Relaxed structures: P63/mmc MoS2(0001) on Immm RbO(013)

9 cells of MoS2(0001) on 2 of RbO(013), with [4-510] along [100]; the film is strained by +3.1% and −2.0% in the plane and +0.3% along its normal. The learned potential PET-MAD placed the film on the substrate, for up to three pairs of terminations. DFT then relaxed up to 6 Å on each side of the interface, with the rest of the substrate held and the rest of the film rigid, and the same atoms of each slab alone.

The interface (36 Mo, 36 O, 36 Rb and 72 S atoms), relaxed in r2SCAN+rVV10:
180
Lattice="-8.2801 0 0 -2.07 -9.5927 0 0 0 57.6" pbc="T T F"
Rb -6.247 -8.265 6.523
Rb -2.107 -8.265 6.523
O -8.314 -9.59 7.687
O -4.174 -9.59 7.687
O -8.314 -8.18 8.247
O -4.174 -8.18 8.247
Rb -6.226 -2.709 8.452
Rb -2.086 -2.709 8.452
Rb -6.239 -9.433 9.605
Rb -2.099 -9.433 9.605
O -8.297 -3.901 9.852
O -4.157 -3.901 9.852
O -8.298 -2.475 10.338
O -4.158 -2.475 10.338
Rb -8.286 -6.574 10.556
Rb -4.146 -6.574 10.556
Rb -6.223 -3.805 11.687
Rb -2.083 -3.805 11.687
O -6.215 -7.918 11.969
O -2.075 -7.918 11.969
O -6.21 -6.512 12.521
O -2.07 -6.512 12.521
Rb -8.28 -1.048 12.818
Rb -4.14 -1.048 12.818
Rb -8.28 -7.848 13.848
Rb -4.14 -7.848 13.848
O -6.21 -2.385 14.145
O -2.07 -2.385 14.145
O -6.21 -0.975 14.7
O -2.07 -0.975 14.7
Rb -6.21 -5.103 14.997
Rb -2.07 -5.103 14.997
Rb -8.28 -2.311 16.027
Rb -4.14 -2.311 16.027
O -8.28 -6.439 16.324
O -4.14 -6.439 16.324
O -8.28 -5.029 16.879
O -4.14 -5.029 16.879
Rb -8.28 -9.158 17.176
Rb -4.14 -9.158 17.176
Rb -6.21 -6.366 18.206
Rb -2.07 -6.366 18.206
O -8.28 -0.902 18.503
O -4.14 -0.902 18.503
O -6.21 -9.084 19.058
O -2.07 -9.084 19.058
Rb -8.28 -3.62 19.355
Rb -4.14 -3.62 19.355
Rb -6.21 -0.828 20.385
Rb -2.07 -0.828 20.385
O -6.21 -4.957 20.682
O -2.07 -4.957 20.682
O -6.203 -3.559 21.2
O -2.064 -3.558 21.198
Rb -2.019 -7.65 21.549
Rb -6.157 -7.649 21.549
Rb -8.261 -4.877 22.682
Rb -4.116 -4.879 22.683
O -8.222 -8.944 22.931
O -4.082 -8.945 22.938
O -8.223 -7.527 23.352
O -4.084 -7.528 23.357
Rb -6.099 -1.97 23.514
Rb -1.961 -1.97 23.511
O -8.174 -3.203 24.822
O -4.015 -3.211 24.829
Rb -6.149 -8.717 24.887
Rb -1.998 -8.706 24.897
O -8.143 -1.824 25.333
O -4.042 -1.832 25.337
Rb -6.096 -3.23 26.602
Rb -1.939 -3.04 26.633
S -6.261 -8.611 29.479
S -3.272 -7.547 29.481
S -8.563 -6.479 29.484
S -5.57 -5.416 29.488
S -2.59 -4.367 29.521
S -7.879 -3.285 29.502
S -4.864 -2.211 29.504
S -1.887 -1.147 29.496
S -7.178 -0.088 29.48
Mo -4.481 -8.964 31.028
Mo -9.77 -7.904 31.024
Mo -6.783 -6.838 31.026
Mo -3.797 -5.782 31.04
Mo -9.079 -4.714 31.044
Mo -6.087 -3.639 31.036
Mo -3.093 -2.572 31.046
Mo -8.386 -1.5 31.035
Mo -5.398 -0.435 31.03
S -6.26 -8.61 32.574
S -3.268 -7.555 32.577
S -8.56 -6.491 32.578
S -5.578 -5.418 32.579
S -2.583 -4.357 32.589
S -7.869 -3.282 32.581
S -4.88 -2.213 32.582
S -1.886 -1.144 32.582
S -7.177 -0.081 32.576
S -4.441 -8.968 35.686
S -9.732 -7.902 35.686
S -6.742 -6.836 35.686
S -3.751 -5.77 35.686
S -9.042 -4.704 35.686
S -6.051 -3.638 35.686
S -3.061 -2.573 35.686
S -8.352 -1.507 35.686
S -5.362 -0.441 35.686
Mo -6.219 -8.612 37.237
Mo -3.229 -7.546 37.237
Mo -8.519 -6.481 37.237
Mo -5.529 -5.415 37.237
Mo -2.539 -4.349 37.237
Mo -7.829 -3.283 37.237
Mo -4.839 -2.217 37.237
Mo -1.849 -1.151 37.237
Mo -7.139 -0.085 37.237
S -4.441 -8.968 38.789
S -9.731 -7.902 38.789
S -6.742 -6.836 38.789
S -3.751 -5.77 38.789
S -9.041 -4.704 38.789
S -6.051 -3.638 38.789
S -3.061 -2.573 38.789
S -8.351 -1.507 38.789
S -5.362 -0.441 38.789
S -6.214 -8.615 41.909
S -3.224 -7.549 41.909
S -8.514 -6.483 41.909
S -5.524 -5.417 41.909
S -2.534 -4.351 41.909
S -7.824 -3.285 41.909
S -4.834 -2.219 41.909
S -1.844 -1.153 41.909
S -7.134 -0.088 41.909
Mo -4.436 -8.97 43.459
Mo -9.726 -7.904 43.459
Mo -6.736 -6.838 43.459
Mo -3.746 -5.772 43.459
Mo -9.036 -4.707 43.459
Mo -6.046 -3.641 43.459
Mo -3.056 -2.575 43.459
Mo -8.346 -1.509 43.459
Mo -5.356 -0.443 43.459
S -6.213 -8.616 45.011
S -3.223 -7.55 45.011
S -8.513 -6.484 45.011
S -5.523 -5.418 45.011
S -2.533 -4.352 45.011
S -7.823 -3.286 45.011
S -4.833 -2.22 45.011
S -1.843 -1.155 45.011
S -7.133 -0.089 45.011
S -4.439 -8.965 48.063
S -9.729 -7.899 48.063
S -6.739 -6.833 48.063
S -3.749 -5.768 48.063
S -9.039 -4.702 48.063
S -6.049 -3.636 48.063
S -3.059 -2.57 48.063
S -8.349 -1.504 48.063
S -5.359 -0.438 48.063
Mo -6.218 -8.611 49.614
Mo -3.228 -7.545 49.614
Mo -8.518 -6.479 49.614
Mo -5.528 -5.413 49.614
Mo -2.538 -4.348 49.614
Mo -7.828 -3.282 49.614
Mo -4.838 -2.216 49.614
Mo -1.848 -1.15 49.614
Mo -7.138 -0.084 49.614
S -4.439 -8.966 51.164
S -9.729 -7.9 51.164
S -6.739 -6.834 51.164
S -3.749 -5.768 51.164
S -9.039 -4.702 51.164
S -6.049 -3.636 51.164
S -3.059 -2.571 51.164
S -8.349 -1.505 51.164
S -5.359 -0.439 51.164

The strained slab of P63/mmc MoS2(0001) alone (36 Mo and 72 S atoms), relaxed in r2SCAN+rVV10:
108
Lattice="-8.2801 0 0 -2.07 -9.5927 0 0 0 35.84" pbc="T T F"
S -6.237 -8.605 7.106
S -3.247 -7.54 7.106
S -8.537 -6.474 7.106
S -5.547 -5.409 7.106
S -2.557 -4.343 7.106
S -7.847 -3.276 7.106
S -4.857 -2.211 7.106
S -1.867 -1.145 7.105
S -7.157 -0.079 7.106
Mo -4.46 -8.96 8.658
Mo -9.75 -7.895 8.657
Mo -6.76 -6.829 8.658
Mo -3.771 -5.764 8.657
Mo -9.06 -4.698 8.657
Mo -6.07 -3.632 8.657
Mo -3.079 -2.566 8.657
Mo -8.369 -1.5 8.657
Mo -5.379 -0.434 8.657
S -6.239 -8.604 10.208
S -3.25 -7.539 10.207
S -8.541 -6.473 10.207
S -5.549 -5.406 10.208
S -2.559 -4.341 10.207
S -7.85 -3.275 10.207
S -4.859 -2.209 10.207
S -1.869 -1.143 10.207
S -7.158 -0.077 10.208
S -4.472 -8.96 13.257
S -9.762 -7.895 13.257
S -6.772 -6.829 13.257
S -3.782 -5.763 13.257
S -9.072 -4.697 13.257
S -6.082 -3.631 13.257
S -3.092 -2.565 13.257
S -8.382 -1.499 13.257
S -5.392 -0.434 13.257
Mo -6.249 -8.605 14.808
Mo -3.259 -7.539 14.808
Mo -8.549 -6.473 14.808
Mo -5.559 -5.407 14.808
Mo -2.569 -4.342 14.808
Mo -7.859 -3.276 14.808
Mo -4.869 -2.21 14.808
Mo -1.879 -1.144 14.808
Mo -7.169 -0.078 14.808
S -4.471 -8.96 16.359
S -9.762 -7.895 16.359
S -6.772 -6.829 16.359
S -3.781 -5.763 16.359
S -9.072 -4.697 16.359
S -6.082 -3.631 16.359
S -3.091 -2.565 16.359
S -8.382 -1.499 16.359
S -5.392 -0.434 16.359
S -6.244 -8.607 19.48
S -3.254 -7.542 19.48
S -8.544 -6.476 19.48
S -5.554 -5.41 19.48
S -2.564 -4.344 19.48
S -7.854 -3.278 19.48
S -4.864 -2.212 19.48
S -1.874 -1.146 19.48
S -7.164 -0.081 19.48
Mo -4.466 -8.963 21.03
Mo -9.756 -7.897 21.03
Mo -6.766 -6.831 21.03
Mo -3.776 -5.765 21.03
Mo -9.066 -4.699 21.03
Mo -6.076 -3.633 21.03
Mo -3.086 -2.568 21.03
Mo -8.376 -1.502 21.03
Mo -5.386 -0.436 21.03
S -6.243 -8.608 22.581
S -3.253 -7.543 22.581
S -8.543 -6.477 22.581
S -5.553 -5.411 22.581
S -2.563 -4.345 22.581
S -7.853 -3.279 22.581
S -4.863 -2.213 22.581
S -1.873 -1.147 22.581
S -7.163 -0.082 22.581
S -4.469 -8.958 25.633
S -9.759 -7.892 25.633
S -6.769 -6.826 25.633
S -3.779 -5.76 25.633
S -9.069 -4.695 25.633
S -6.079 -3.629 25.633
S -3.089 -2.563 25.633
S -8.379 -1.497 25.633
S -5.389 -0.431 25.633
Mo -6.248 -8.604 27.184
Mo -3.258 -7.538 27.184
Mo -8.548 -6.472 27.184
Mo -5.558 -5.406 27.184
Mo -2.568 -4.34 27.184
Mo -7.858 -3.275 27.184
Mo -4.868 -2.209 27.184
Mo -1.878 -1.143 27.184
Mo -7.168 -0.077 27.184
S -4.469 -8.959 28.735
S -9.759 -7.893 28.735
S -6.769 -6.827 28.735
S -3.779 -5.761 28.735
S -9.069 -4.695 28.735
S -6.079 -3.629 28.735
S -3.089 -2.563 28.735
S -8.379 -1.498 28.735
S -5.389 -0.432 28.735
